Relaxed structures from a DFT study of MoO adsorbed on Mo(321)

They can include metastable forms and reference structures, such as a clean host or a free molecule. Learned potentials proposed many of the starting structures, and made any amorphous part.

A slab (Mo67O), relaxed in rev-vdW-DF2 with the first 30 atoms held:
68
Lattice="9.9571 0 0 -1.9914 11.1768 0 0 0 22.5" pbc="T T F"
Mo 0 0 6
Mo 7.966 1.863 6
Mo 5.974 3.726 6
Mo 3.983 5.588 6
Mo 1.991 7.451 6
Mo 0 9.314 6
Mo 2.987 0.532 6.841
Mo 0.996 2.395 6.841
Mo 8.961 4.258 6.841
Mo 6.97 6.121 6.841
Mo 4.978 7.983 6.841
Mo 2.987 9.846 6.841
Mo 5.974 1.065 7.683
Mo 3.983 2.927 7.683
Mo 1.991 4.79 7.683
Mo 0 6.653 7.683
Mo 7.966 8.516 7.683
Mo 5.974 10.379 7.683
Mo 8.961 1.597 8.525
Mo 6.97 3.46 8.525
Mo 4.978 5.322 8.525
Mo 2.987 7.185 8.525
Mo 0.996 9.048 8.525
Mo -0.996 10.911 8.525
Mo 3.983 0.266 9.366
Mo 1.991 2.129 9.366
Mo 0 3.992 9.366
Mo 7.966 5.854 9.366
Mo 5.974 7.717 9.366
Mo 3.983 9.58 9.366
Mo 6.99 0.794 10.217
Mo 4.997 2.658 10.22
Mo 3.01 4.513 10.218
Mo 1.012 6.375 10.214
Mo -0.998 8.241 10.171
Mo 6.978 10.111 10.224
Mo 2.033 8.765 11.044
Mo 0.041 1.31 11.065
Mo 8.006 3.17 11.074
Mo 6.016 5.035 11.078
Mo 4.021 6.892 11.066
Mo 0.025 10.621 11.059
Mo 3.024 1.833 11.919
Mo 1.037 3.702 11.911
Mo -0.968 5.574 11.921
Mo 6.99 7.453 11.872
Mo 5.015 9.294 11.903
Mo 3.028 11.157 11.911
Mo 0 7.995 12.696
Mo 7.972 0.541 12.784
Mo 5.995 2.381 12.764
Mo 4 4.246 12.774
Mo 2.041 6.107 12.822
Mo 7.963 9.835 12.762
Mo 0.962 1.089 13.492
Mo 8.931 2.938 13.496
Mo 6.961 4.831 13.492
Mo 5.002 6.65 13.496
Mo 2.979 8.528 13.526
Mo 0.951 10.377 13.559
Mo 3.959 1.554 14.227
Mo 5.962 9.003 14.227
Mo 3.945 10.893 14.236
Mo 1.949 3.447 14.251
Mo 0.045 5.297 14.289
Mo 7.921 7.198 14.339
Mo 0.9 7.898 14.92
O -0.6 6.694 15.667

A slab (Mo67O), relaxed in rev-vdW-DF2 with the first 30 atoms held:
68
Lattice="9.9571 0 0 -1.9914 11.1768 0 0 0 22.5" pbc="T T F"
Mo 0 0 6
Mo 7.966 1.863 6
Mo 5.974 3.726 6
Mo 3.983 5.588 6
Mo 1.991 7.451 6
Mo 0 9.314 6
Mo 2.987 0.532 6.841
Mo 0.996 2.395 6.841
Mo 8.961 4.258 6.841
Mo 6.97 6.121 6.841
Mo 4.978 7.983 6.841
Mo 2.987 9.846 6.841
Mo 5.974 1.065 7.683
Mo 3.983 2.927 7.683
Mo 1.991 4.79 7.683
Mo 0 6.653 7.683
Mo 7.966 8.516 7.683
Mo 5.974 10.379 7.683
Mo 8.961 1.597 8.525
Mo 6.97 3.46 8.525
Mo 4.978 5.322 8.525
Mo 2.987 7.185 8.525
Mo 0.996 9.048 8.525
Mo -0.996 10.911 8.525
Mo 3.983 0.266 9.366
Mo 1.991 2.129 9.366
Mo 0 3.992 9.366
Mo 7.966 5.854 9.366
Mo 5.974 7.717 9.366
Mo 3.983 9.58 9.366
Mo 6.984 0.774 10.196
Mo 4.986 2.662 10.194
Mo 2.999 4.529 10.208
Mo 1.02 6.383 10.228
Mo -0.973 8.245 10.213
Mo 6.987 10.104 10.217
Mo 0.032 1.307 11.06
Mo 8.019 3.178 11.056
Mo 6.007 5.03 11.057
Mo 4.024 6.883 11.086
Mo 2.04 8.755 11.077
Mo 0.032 10.614 11.069
Mo 2.996 1.855 11.864
Mo 1.034 3.714 11.907
Mo -0.945 5.581 11.892
Mo 7.009 7.432 11.924
Mo 4.997 9.288 11.929
Mo 2.994 11.155 11.932
Mo 6.038 2.342 12.678
Mo 7.979 0.504 12.762
Mo 4.01 4.22 12.817
Mo 2.014 6.126 12.782
Mo 0.018 7.982 12.773
Mo 7.975 9.831 12.765
Mo 0.948 1.098 13.487
Mo 8.95 2.932 13.495
Mo 6.984 4.806 13.506
Mo 2.986 8.542 13.498
Mo 0.954 10.374 13.475
Mo 4.967 6.642 13.553
Mo -0.038 5.313 14.204
Mo 7.951 7.182 14.248
Mo 5.94 9.023 14.234
Mo 3.779 1.542 14.312
Mo 1.978 3.428 14.279
Mo 3.986 11.058 14.322
Mo 5.356 3.445 14.903
O 5.395 1.403 15.551
